Relaxed structures from a DFT study of HfCp2Me2 adsorbed on TiN(111), with a full layer of O in the places of the next N, and H on one O in three

They can include metastable forms and reference structures, such as a clean host or a free molecule. Learned potentials proposed many of the starting structures, and made any amorphous part.

A slab (C12H20HfN36O24Ti48), relaxed in r2SCAN+rVV10 with the first 48 atoms held:
141
Lattice="10.3475 0 0 -5.1737 8.9612 0 0 0 31" pbc="T T F"
O 1.725 0 5
O 6.898 0 5
O -0.862 1.494 5
O 4.311 1.494 5
O 1.725 2.987 5
O 6.898 2.987 5
O -0.862 4.481 5
O 4.311 4.481 5
O -3.449 5.974 5
O 1.725 5.974 5
O -0.862 7.468 5
O 4.311 7.468 5
Ti 3.449 0 5.95
Ti 8.623 0 5.95
Ti 0.862 1.494 5.95
Ti 6.036 1.494 5.95
Ti -1.725 2.987 5.95
Ti 3.449 2.987 5.95
Ti 0.862 4.481 5.95
Ti 6.036 4.481 5.95
Ti -1.725 5.974 5.95
Ti 3.449 5.974 5.95
Ti -4.311 7.468 5.95
Ti 0.862 7.468 5.95
N 0 0 7.17
N 5.174 0 7.17
N 2.587 1.494 7.17
N 7.761 1.494 7.17
N 0 2.987 7.17
N 5.174 2.987 7.17
N -2.587 4.481 7.17
N 2.587 4.481 7.17
N 0 5.974 7.17
N 5.174 5.974 7.17
N -2.587 7.468 7.17
N 2.587 7.468 7.17
Ti 1.725 0 8.389
Ti 6.898 0 8.389
Ti -0.862 1.494 8.389
Ti 4.311 1.494 8.389
Ti 1.725 2.987 8.389
Ti 6.898 2.987 8.389
Ti -0.862 4.481 8.389
Ti 4.311 4.481 8.389
Ti -3.449 5.974 8.389
Ti 1.725 5.974 8.389
Ti -0.862 7.468 8.389
Ti 4.311 7.468 8.389
N 0.862 1.499 9.616
N 6.034 1.497 9.616
N -1.72 2.987 9.616
N 3.454 2.988 9.616
N 0.86 4.478 9.615
N 6.035 4.476 9.613
N -1.726 5.978 9.617
N 3.447 5.978 9.615
N -4.306 7.468 9.615
N 0.866 7.468 9.616
N -1.726 8.959 9.614
N 3.447 8.957 9.613
Ti 0.001 0.001 10.833
Ti 2.587 1.494 10.839
Ti 7.761 1.492 10.838
Ti -2.585 4.478 10.839
Ti 2.586 4.479 10.839
Ti -0.001 5.975 10.843
Ti 5.174 5.972 10.833
Ti 0.001 8.958 10.841
Ti 0.001 2.991 10.859
Ti 5.175 2.989 10.858
Ti -2.584 7.471 10.857
Ti 2.587 7.469 10.857
N -0.856 1.504 12.067
N 4.314 1.501 12.069
N 1.714 2.988 12.072
N 6.887 2.989 12.069
N -0.855 4.471 12.073
N 4.32 4.468 12.068
N -3.444 5.98 12.067
N 1.729 5.983 12.07
N -0.872 7.467 12.073
N 4.3 7.468 12.062
N -3.442 8.951 12.067
N 1.731 8.95 12.069
Ti 8.665 0.07 13.247
Ti 0.905 1.423 13.249
Ti 6.074 1.432 13.245
Ti 3.49 5.904 13.243
Ti 5.955 7.47 13.243
Ti 3.492 0.066 13.255
Ti 3.374 2.989 13.258
Ti 8.541 2.989 13.252
Ti 0.904 4.553 13.259
Ti 6.075 4.551 13.267
Ti -1.685 5.907 13.251
Ti 0.786 7.471 13.258
O 2.588 1.489 14.279
O 7.76 1.488 14.275
O 2.586 4.481 14.273
O 7.76 4.478 14.273
O 0 5.975 14.29
O 5.173 5.976 14.264
O -0.001 8.959 14.284
O 5.172 8.958 14.268
O -0.002 2.982 14.385
O 5.173 2.995 14.369
O -2.607 7.46 14.37
O 2.609 7.461 14.371
H 5.177 2.923 15.343
H -0.007 2.964 15.347
H -2.675 7.443 15.335
H 2.715 7.446 15.331
H 7.458 0.366 16.314
H 5.234 1.421 16.283
H 3.009 0.394 16.364
H -0.972 6.926 16.426
H 1.336 6.802 16.66
C -2.053 8.715 17.229
C 2.237 8.77 17.241
C 5.216 1.86 17.289
C -1.422 7.444 17.263
H 4.3 2.447 17.403
H 6.092 2.502 17.415
C 1.735 7.457 17.423
C 2.722 0.075 18.544
C 7.775 0.311 18.511
Hf 0.086 8.947 18.528
C -1.451 6.984 18.606
H 8.153 1.302 18.709
C 1.798 7.155 18.809
H 2.251 0.996 18.853
H -1.066 6.04 18.961
H 1.499 6.225 19.268
C -2.087 7.969 19.393
C 2.339 8.277 19.476
H -2.243 7.926 20.46
H 2.497 8.366 20.539
C 5.182 0.91 20.565
H 4.264 1.495 20.685
H 6.03 1.59 20.706
H 5.211 0.194 21.395

A slab (C12H20HfN36O24Ti48), relaxed in r2SCAN+rVV10 with the first 48 atoms held:
141
Lattice="10.3475 0 0 -5.1737 8.9612 0 0 0 31" pbc="T T F"
O 1.725 0 5
O 6.898 0 5
O -0.862 1.494 5
O 4.311 1.494 5
O 1.725 2.987 5
O 6.898 2.987 5
O -0.862 4.481 5
O 4.311 4.481 5
O -3.449 5.974 5
O 1.725 5.974 5
O -0.862 7.468 5
O 4.311 7.468 5
Ti 3.449 0 5.95
Ti 8.623 0 5.95
Ti 0.862 1.494 5.95
Ti 6.036 1.494 5.95
Ti -1.725 2.987 5.95
Ti 3.449 2.987 5.95
Ti 0.862 4.481 5.95
Ti 6.036 4.481 5.95
Ti -1.725 5.974 5.95
Ti 3.449 5.974 5.95
Ti -4.311 7.468 5.95
Ti 0.862 7.468 5.95
N 0 0 7.17
N 5.174 0 7.17
N 2.587 1.494 7.17
N 7.761 1.494 7.17
N 0 2.987 7.17
N 5.174 2.987 7.17
N -2.587 4.481 7.17
N 2.587 4.481 7.17
N 0 5.974 7.17
N 5.174 5.974 7.17
N -2.587 7.468 7.17
N 2.587 7.468 7.17
Ti 1.725 0 8.389
Ti 6.898 0 8.389
Ti -0.862 1.494 8.389
Ti 4.311 1.494 8.389
Ti 1.725 2.987 8.389
Ti 6.898 2.987 8.389
Ti -0.862 4.481 8.389
Ti 4.311 4.481 8.389
Ti -3.449 5.974 8.389
Ti 1.725 5.974 8.389
Ti -0.862 7.468 8.389
Ti 4.311 7.468 8.389
N 0.861 1.498 9.616
N 6.034 1.497 9.616
N -1.721 2.987 9.616
N 3.453 2.988 9.616
N 0.86 4.477 9.614
N 6.035 4.477 9.614
N -1.726 5.978 9.616
N 3.447 5.978 9.616
N -4.307 7.469 9.616
N 0.866 7.468 9.615
N -1.726 8.958 9.613
N 3.447 8.958 9.614
Ti 0 0.001 10.837
Ti 2.586 1.493 10.838
Ti 7.76 1.492 10.839
Ti -2.585 4.479 10.839
Ti 2.585 4.479 10.837
Ti -0.001 5.974 10.839
Ti 5.173 5.973 10.835
Ti 0.001 8.959 10.838
Ti 0 2.99 10.859
Ti 5.175 2.989 10.857
Ti -2.586 7.47 10.858
Ti 2.587 7.47 10.857
N -0.858 1.503 12.069
N 4.314 1.502 12.066
N 1.712 2.987 12.07
N 6.886 2.989 12.069
N -0.856 4.47 12.072
N 4.319 4.469 12.068
N -3.445 5.982 12.069
N 1.729 5.982 12.067
N -0.873 7.467 12.069
N 4.3 7.468 12.067
N -3.444 8.95 12.068
N 1.731 8.951 12.068
Ti 6.072 1.43 13.243
Ti 3.489 5.904 13.246
Ti 0.785 7.471 13.247
Ti 3.487 0.067 13.253
Ti 8.663 0.069 13.254
Ti 0.905 1.422 13.251
Ti 3.371 2.989 13.253
Ti 8.54 2.986 13.251
Ti 0.902 4.554 13.256
Ti 6.076 4.551 13.264
Ti -1.686 5.907 13.253
Ti 5.956 7.469 13.254
O 2.588 1.489 14.275
O 7.755 1.488 14.281
O 2.583 4.479 14.273
O 7.759 4.477 14.274
O -0.001 5.976 14.284
O 5.17 5.973 14.269
O -0.001 8.958 14.282
O 5.17 8.96 14.273
O -0.001 2.984 14.384
O 5.17 2.994 14.366
O -2.601 7.46 14.363
O 2.597 7.459 14.376
H 5.142 2.934 15.337
H 0 2.976 15.346
H 2.638 7.438 15.341
H -2.558 7.485 15.335
H 7.13 0.389 16.31
H 4.91 1.438 16.325
H -1.219 8.136 16.301
H 0.76 6.932 16.466
C 1.856 8.738 17.196
C 4.968 1.944 17.299
H 5.879 2.551 17.322
C 1.229 7.471 17.279
C -1.689 7.987 17.279
H -2.674 8.467 17.292
H 4.096 2.592 17.412
H -1.81 6.912 17.445
C 7.465 0.131 18.498
Hf 4.956 0.105 18.577
C 1.272 7.051 18.631
H 7.966 1.049 18.766
H 0.863 6.129 19.02
H 2.201 1.555 19.194
C 1.944 8.045 19.378
C 2.982 1.119 19.799
H -2.838 7.963 19.981
H 4.378 2.825 20.097
C -2.115 8.73 20.204
C 4.135 1.787 20.266
H 2.136 8.018 20.44
C 4.938 0.847 20.947
C -0.902 8.554 20.907
H -0.548 7.632 21.343
H 5.886 1.048 21.421

A slab (C12H20HfN36O24Ti48), relaxed in r2SCAN+rVV10 with the first 48 atoms held:
141
Lattice="10.3475 0 0 -5.1737 8.9612 0 0 0 31" pbc="T T F"
O 1.725 0 5
O 6.898 0 5
O -0.862 1.494 5
O 4.311 1.494 5
O 1.725 2.987 5
O 6.898 2.987 5
O -0.862 4.481 5
O 4.311 4.481 5
O -3.449 5.974 5
O 1.725 5.974 5
O -0.862 7.468 5
O 4.311 7.468 5
Ti 3.449 0 5.95
Ti 8.623 0 5.95
Ti 0.862 1.494 5.95
Ti 6.036 1.494 5.95
Ti -1.725 2.987 5.95
Ti 3.449 2.987 5.95
Ti 0.862 4.481 5.95
Ti 6.036 4.481 5.95
Ti -1.725 5.974 5.95
Ti 3.449 5.974 5.95
Ti -4.311 7.468 5.95
Ti 0.862 7.468 5.95
N 0 0 7.17
N 5.174 0 7.17
N 2.587 1.494 7.17
N 7.761 1.494 7.17
N 0 2.987 7.17
N 5.174 2.987 7.17
N -2.587 4.481 7.17
N 2.587 4.481 7.17
N 0 5.974 7.17
N 5.174 5.974 7.17
N -2.587 7.468 7.17
N 2.587 7.468 7.17
Ti 1.725 0 8.389
Ti 6.898 0 8.389
Ti -0.862 1.494 8.389
Ti 4.311 1.494 8.389
Ti 1.725 2.987 8.389
Ti 6.898 2.987 8.389
Ti -0.862 4.481 8.389
Ti 4.311 4.481 8.389
Ti -3.449 5.974 8.389
Ti 1.725 5.974 8.389
Ti -0.862 7.468 8.389
Ti 4.311 7.468 8.389
N 0.861 1.497 9.616
N 6.034 1.498 9.616
N -1.72 2.987 9.616
N 3.453 2.988 9.616
N 0.861 4.476 9.614
N 6.034 4.478 9.614
N -1.726 5.978 9.615
N 3.447 5.979 9.616
N -4.308 7.468 9.615
N 0.866 7.468 9.616
N -1.727 8.958 9.613
N 3.447 8.957 9.614
Ti 5.173 0.001 10.839
Ti 2.587 1.493 10.84
Ti 7.759 1.492 10.84
Ti -2.586 4.479 10.838
Ti 2.588 4.481 10.841
Ti -0.001 5.972 10.838
Ti 5.171 5.974 10.838
Ti 5.173 8.96 10.839
Ti 0.002 2.987 10.854
Ti 5.176 2.99 10.855
Ti -2.586 7.47 10.855
Ti 2.586 7.469 10.856
N -0.858 1.5 12.069
N 4.316 1.502 12.071
N 1.713 2.987 12.07
N 6.886 2.985 12.068
N -0.856 4.47 12.07
N 4.316 4.47 12.07
N -3.444 5.983 12.065
N 1.73 5.981 12.067
N -0.876 7.467 12.067
N 4.298 7.468 12.072
N -3.443 8.949 12.067
N 1.732 8.952 12.07
Ti 0.903 1.423 13.248
Ti 8.543 2.986 13.248
Ti 6.074 4.546 13.244
Ti 0.787 7.468 13.239
Ti 3.482 0.062 13.259
Ti 8.664 0.068 13.264
Ti 6.075 1.425 13.255
Ti 3.37 2.986 13.256
Ti 0.903 4.551 13.256
Ti -1.687 5.911 13.255
Ti 3.489 5.906 13.255
Ti 5.965 7.47 13.253
O 2.585 1.49 14.27
O 7.759 1.492 14.273
O 2.583 4.478 14.274
O 7.758 4.479 14.264
O -0.003 5.971 14.268
O 5.173 5.972 14.27
O -0.004 8.958 14.269
O 5.172 8.959 14.271
O 0 2.979 14.39
O 5.177 2.99 14.39
O -2.586 7.458 14.385
O 2.578 7.463 14.391
H 0.035 2.909 15.35
H 5.198 3.012 15.354
H 2.538 7.449 15.354
H -2.614 7.497 15.362
H 6.171 5.595 16.233
H -0.189 7.95 16.235
H -2.041 4.047 16.597
H 0.179 5.344 16.646
H 2.665 0.081 16.694
H -4.035 8.143 16.714
C 6.538 5.24 17.184
C -0.059 7.474 17.196
C -3.078 8.276 17.227
C 7.679 4.43 17.386
C 0.126 6.092 17.422
H -3.343 8.747 18.196
Hf -2.099 6.628 18.417
C 5.979 5.526 18.451
C -0.067 8.123 18.453
H 4.948 0.217 18.618
H 5.12 6.155 18.636
C 7.814 4.205 18.782
C 0.243 5.889 18.822
H -1.772 3.607 19.259
H 0.409 4.944 19.317
C 6.756 4.875 19.435
C 0.135 7.148 19.454
C -2.621 7.471 20.449
H 6.587 4.908 20.499
H 0.17 7.328 20.517
H -3.707 7.551 20.572
H -2.197 8.473 20.579
H -2.254 6.865 21.283

A slab (C12H20HfN36O24Ti48), relaxed in r2SCAN+rVV10 with the first 48 atoms held:
141
Lattice="10.3475 0 0 -5.1737 8.9612 0 0 0 31" pbc="T T F"
O 1.725 0 5
O 6.898 0 5
O -0.862 1.494 5
O 4.311 1.494 5
O 1.725 2.987 5
O 6.898 2.987 5
O -0.862 4.481 5
O 4.311 4.481 5
O -3.449 5.974 5
O 1.725 5.974 5
O -0.862 7.468 5
O 4.311 7.468 5
Ti 3.449 0 5.95
Ti 8.623 0 5.95
Ti 0.862 1.494 5.95
Ti 6.036 1.494 5.95
Ti -1.725 2.987 5.95
Ti 3.449 2.987 5.95
Ti 0.862 4.481 5.95
Ti 6.036 4.481 5.95
Ti -1.725 5.974 5.95
Ti 3.449 5.974 5.95
Ti -4.311 7.468 5.95
Ti 0.862 7.468 5.95
N 0 0 7.17
N 5.174 0 7.17
N 2.587 1.494 7.17
N 7.761 1.494 7.17
N 0 2.987 7.17
N 5.174 2.987 7.17
N -2.587 4.481 7.17
N 2.587 4.481 7.17
N 0 5.974 7.17
N 5.174 5.974 7.17
N -2.587 7.468 7.17
N 2.587 7.468 7.17
Ti 1.725 0 8.389
Ti 6.898 0 8.389
Ti -0.862 1.494 8.389
Ti 4.311 1.494 8.389
Ti 1.725 2.987 8.389
Ti 6.898 2.987 8.389
Ti -0.862 4.481 8.389
Ti 4.311 4.481 8.389
Ti -3.449 5.974 8.389
Ti 1.725 5.974 8.389
Ti -0.862 7.468 8.389
Ti 4.311 7.468 8.389
N 0.861 1.497 9.616
N 6.034 1.498 9.616
N -1.72 2.987 9.616
N 3.453 2.988 9.616
N 0.86 4.477 9.614
N 6.034 4.477 9.613
N -1.725 5.978 9.616
N 3.447 5.978 9.616
N -4.307 7.468 9.615
N 0.866 7.469 9.617
N -1.726 8.958 9.613
N 3.447 8.957 9.614
Ti 5.173 0 10.839
Ti 2.587 1.494 10.838
Ti 7.76 1.491 10.837
Ti -2.586 4.479 10.835
Ti 2.586 4.48 10.839
Ti 0.001 5.974 10.84
Ti 5.172 5.974 10.837
Ti -5.173 8.96 10.838
Ti 0.002 2.988 10.858
Ti 5.174 2.99 10.857
Ti -2.585 7.47 10.857
Ti 2.587 7.47 10.858
N -0.859 1.501 12.067
N 4.317 1.501 12.067
N 1.713 2.988 12.069
N 6.887 2.987 12.067
N -0.856 4.47 12.07
N 4.318 4.47 12.068
N -3.444 5.983 12.066
N 1.729 5.981 12.071
N -0.874 7.466 12.069
N 4.299 7.467 12.071
N 1.731 8.949 12.071
N -3.445 8.95 12.067
Ti 3.485 0.064 13.249
Ti 0.901 1.427 13.247
Ti 6.077 1.426 13.249
Ti 3.373 2.984 13.244
Ti 3.489 5.902 13.25
Ti 8.666 0.072 13.258
Ti 8.544 2.988 13.254
Ti 0.901 4.548 13.263
Ti 6.077 4.552 13.253
Ti -1.684 5.905 13.256
Ti 0.779 7.47 13.251
Ti 5.958 7.468 13.253
O 5.168 0 14.281
O 2.587 1.491 14.282
O 7.758 1.489 14.273
O 2.586 4.473 14.283
O 7.756 4.476 14.269
O -0.001 5.972 14.275
O 5.171 5.97 14.272
O -5.172 8.959 14.275
O -0.012 2.987 14.369
O 5.183 2.992 14.374
O -2.59 7.452 14.363
O 2.586 7.465 14.384
H 0.014 2.941 15.34
H 5.212 3.011 15.34
H -2.604 7.503 15.335
H 2.588 7.462 15.346
H 2.436 0.027 16.315
H 4.597 1.104 16.337
H 1.263 2.152 16.346
H 3.24 3.439 16.38
C 4.452 1.747 17.195
C 3.739 2.97 17.217
C 0.832 2.34 17.337
H -1.775 7.883 17.327
C -2.691 8.48 17.287
H -0.147 1.856 17.402
H -3.559 7.823 17.391
H 0.711 3.421 17.462
C 4.904 1.484 18.512
C 3.752 3.457 18.548
Hf 2.403 1.342 18.586
H 5.468 0.617 18.824
H 3.278 4.365 18.892
C 4.485 2.548 19.341
H 4.931 8.695 19.276
C 0.536 0.199 19.86
H -0.212 2.278 20.107
H -3.143 7.528 20.07
C 0.557 1.544 20.288
C -3.433 8.548 20.27
H 4.671 2.637 20.401
C 2.519 0.557 20.939
C 1.785 1.773 20.949
H 3.496 0.4 21.369
H 2.105 2.705 21.39

A slab (C12H20HfN36O24Ti48), relaxed in rev-vdW-DF2 with the first 48 atoms held:
141
Lattice="10.362 0 0 -5.181 8.9737 0 0 0 31.0434" pbc="T T F"
O 1.727 0 5.007
O 6.908 0 5.007
O -0.863 1.496 5.007
O 4.317 1.496 5.007
O 1.727 2.991 5.007
O 6.908 2.991 5.007
O -0.863 4.487 5.007
O 4.317 4.487 5.007
O -3.454 5.982 5.007
O 1.727 5.982 5.007
O -0.863 7.479 5.007
O 4.317 7.479 5.007
Ti 3.454 0 5.958
Ti 8.635 0 5.958
Ti 0.863 1.496 5.958
Ti 6.045 1.496 5.958
Ti -1.727 2.991 5.958
Ti 3.454 2.991 5.958
Ti 0.863 4.487 5.958
Ti 6.045 4.487 5.958
Ti -1.727 5.982 5.958
Ti 3.454 5.982 5.958
Ti -4.317 7.479 5.958
Ti 0.863 7.479 5.958
N 0 0 7.18
N 5.181 0 7.18
N 2.591 1.496 7.18
N 7.772 1.496 7.18
N 0 2.991 7.18
N 5.181 2.991 7.18
N -2.591 4.487 7.18
N 2.591 4.487 7.18
N 0 5.982 7.18
N 5.181 5.982 7.18
N -2.591 7.479 7.18
N 2.591 7.479 7.18
Ti 1.727 0 8.401
Ti 6.908 0 8.401
Ti -0.863 1.496 8.401
Ti 4.317 1.496 8.401
Ti 1.727 2.991 8.401
Ti 6.908 2.991 8.401
Ti -0.863 4.487 8.401
Ti 4.317 4.487 8.401
Ti -3.454 5.982 8.401
Ti 1.727 5.982 8.401
Ti -0.863 7.479 8.401
Ti 4.317 7.479 8.401
N 0.863 1.501 9.629
N 6.043 1.499 9.629
N -1.722 2.992 9.629
N 3.458 2.992 9.629
N 0.861 4.484 9.628
N 6.043 4.483 9.627
N -1.728 5.986 9.63
N 3.452 5.986 9.628
N -4.313 7.479 9.628
N 0.867 7.478 9.629
N -1.729 8.971 9.627
N 3.451 8.97 9.626
Ti 0 0.002 10.849
Ti 5.181 5.981 10.848
Ti 2.59 1.496 10.853
Ti 7.772 1.495 10.853
Ti 0.001 2.995 10.874
Ti 5.183 2.993 10.873
Ti -2.589 4.485 10.854
Ti 2.589 4.485 10.853
Ti -0.002 5.983 10.856
Ti -2.588 7.481 10.872
Ti 2.591 7.48 10.871
Ti 0 8.972 10.854
N -0.858 1.506 12.082
N 4.32 1.503 12.082
N 1.715 2.992 12.087
N 6.897 2.993 12.084
N -0.857 4.477 12.088
N 4.325 4.474 12.083
N -3.449 5.989 12.081
N 1.731 5.991 12.083
N -0.875 7.478 12.086
N 4.304 7.478 12.077
N -3.447 8.964 12.08
N 1.733 8.963 12.082
Ti 3.496 0.066 13.271
Ti 8.676 0.069 13.268
Ti 0.905 1.426 13.266
Ti 6.082 1.433 13.262
Ti 3.379 2.993 13.274
Ti 8.554 2.992 13.27
Ti 0.904 4.559 13.277
Ti 6.083 4.556 13.283
Ti -1.688 5.916 13.269
Ti 3.494 5.913 13.264
Ti 0.788 7.482 13.268
Ti 5.963 7.479 13.257
O 2.591 1.49 14.305
O 7.769 1.49 14.303
O 2.588 4.487 14.298
O 7.771 4.485 14.302
O -0.002 5.984 14.313
O 5.18 5.984 14.292
O -0.002 8.972 14.307
O 5.18 8.971 14.294
O -0.001 2.986 14.411
O 5.181 2.998 14.395
O -2.611 7.473 14.397
O 2.608 7.471 14.393
H 5.177 2.928 15.379
H -0.003 2.969 15.384
H -2.711 7.457 15.368
H 2.664 7.452 15.37
H 5.052 1.442 16.344
H 2.828 0.392 16.447
H 7.314 0.395 16.386
H 0.927 6.928 16.474
H -1.394 6.824 16.763
C 1.398 7.451 17.306
C 2.035 8.724 17.259
C 5.13 1.869 17.36
H 6.068 2.441 17.445
C -2.271 8.806 17.378
H 4.266 2.529 17.539
C -1.769 7.486 17.543
C 7.65 0.067 18.57
Hf -0.075 8.963 18.61
C 2.586 0.334 18.664
C 1.455 6.987 18.652
H 8.139 0.99 18.87
H 2.214 1.334 18.877
C -1.791 7.179 18.934
H 1.071 6.037 19.015
H -1.484 6.239 19.384
C 2.116 7.97 19.428
C -2.307 8.306 19.622
H 2.301 7.922 20.498
C 5.243 0.918 20.653
H 6.176 1.499 20.748
H -2.436 8.393 20.697
H 4.398 1.609 20.814
H 5.23 0.196 21.488

A slab (C12H20HfN36O24Ti48), relaxed in vdW-DF2 with the first 48 atoms held:
141
Lattice="10.6041 0 0 -5.3021 9.1834 0 0 0 31.7688" pbc="T T F"
O 1.768 0 5.124
O 7.069 0 5.124
O -0.883 1.531 5.124
O 4.418 1.531 5.124
O 1.768 3.061 5.124
O 7.069 3.061 5.124
O -0.883 4.592 5.124
O 4.418 4.592 5.124
O -3.535 6.122 5.124
O 1.768 6.122 5.124
O -0.883 7.653 5.124
O 4.418 7.653 5.124
Ti 3.534 0 6.098
Ti 8.837 0 6.098
Ti 0.883 1.531 6.098
Ti 6.186 1.531 6.098
Ti -1.768 3.061 6.098
Ti 3.534 3.061 6.098
Ti 0.883 4.592 6.098
Ti 6.186 4.592 6.098
Ti -1.768 6.122 6.098
Ti 3.534 6.122 6.098
Ti -4.418 7.653 6.098
Ti 0.883 7.653 6.098
N 0 0 7.348
N 5.302 0 7.348
N 2.651 1.531 7.348
N 7.953 1.531 7.348
N 0 3.061 7.348
N 5.302 3.061 7.348
N -2.651 4.592 7.348
N 2.651 4.592 7.348
N 0 6.122 7.348
N 5.302 6.122 7.348
N -2.651 7.653 7.348
N 2.651 7.653 7.348
Ti 1.768 0 8.597
Ti 7.069 0 8.597
Ti -0.883 1.531 8.597
Ti 4.418 1.531 8.597
Ti 1.768 3.061 8.597
Ti 7.069 3.061 8.597
Ti -0.883 4.592 8.597
Ti 4.418 4.592 8.597
Ti -3.535 6.122 8.597
Ti 1.768 6.122 8.597
Ti -0.883 7.653 8.597
Ti 4.418 7.653 8.597
N 3.532 9.179 9.85
N 0.882 1.537 9.852
N 6.184 1.534 9.853
N -1.762 3.062 9.853
N 3.539 3.062 9.853
N 0.881 4.588 9.852
N 6.184 4.587 9.85
N -1.769 6.127 9.853
N 3.532 6.127 9.852
N -4.413 7.654 9.851
N 0.888 7.654 9.853
N -1.769 9.18 9.851
Ti 0 0.001 11.093
Ti 2.65 1.53 11.098
Ti 7.952 1.53 11.098
Ti 0.001 3.066 11.134
Ti 5.304 3.064 11.133
Ti -2.65 4.59 11.098
Ti 2.649 4.59 11.098
Ti -0.002 6.123 11.101
Ti 5.301 6.121 11.091
Ti -2.648 7.657 11.131
Ti 2.652 7.656 11.131
Ti 0 9.181 11.1
N -0.88 1.539 12.364
N 4.42 1.537 12.365
N 1.757 3.062 12.369
N 7.06 3.063 12.366
N -0.878 4.583 12.369
N 4.424 4.582 12.364
N -3.531 6.127 12.361
N 1.77 6.129 12.365
N -0.894 7.653 12.369
N 4.406 7.653 12.359
N -3.529 9.176 12.363
N 1.773 9.175 12.366
Ti 3.585 0.08 13.588
Ti 8.884 0.082 13.584
Ti 0.932 1.45 13.579
Ti 6.23 1.457 13.577
Ti 3.445 3.063 13.584
Ti 8.742 3.063 13.582
Ti 0.931 4.676 13.591
Ti 6.232 4.675 13.593
Ti -1.719 6.045 13.58
Ti 3.582 6.043 13.577
Ti 0.795 7.657 13.58
Ti 6.091 7.656 13.567
O 2.65 1.525 14.616
O 7.951 1.526 14.613
O 2.649 4.592 14.608
O 7.951 4.591 14.61
O -0.001 6.124 14.622
O 5.302 6.124 14.6
O -0.002 9.182 14.618
O 5.302 9.181 14.603
O -0.001 3.058 14.725
O 5.302 3.072 14.709
O -2.671 7.646 14.71
O 2.667 7.646 14.711
H -0.003 3.045 15.695
H 5.287 3.046 15.686
H -2.763 7.618 15.676
H 2.717 7.63 15.683
H 7.373 0.437 16.795
H 4.969 1.63 16.822
H 2.76 0.347 16.922
H 0.949 7.153 16.934
H -1.497 7.028 17.198
C 1.403 7.701 17.747
C 1.999 8.996 17.673
C -2.43 8.971 17.84
C 5.094 1.969 17.857
H 6.02 2.546 17.937
C -1.877 7.665 17.984
H 4.245 2.612 18.112
C 7.748 0.162 18.977
Hf 5.139 0.033 19.076
C 2.533 0.261 19.138
C 1.495 7.255 19.102
H 8.218 1.093 19.253
H 2.116 1.23 19.365
C -1.884 7.336 19.375
H 1.155 6.304 19.48
H -1.551 6.405 19.806
C 2.142 8.272 19.857
C -2.442 8.436 20.082
H 2.352 8.24 20.914
H -2.576 8.499 21.15
C 5.258 0.966 21.152
H 6.162 1.58 21.243
H 4.393 1.614 21.331
H 5.285 0.233 21.968
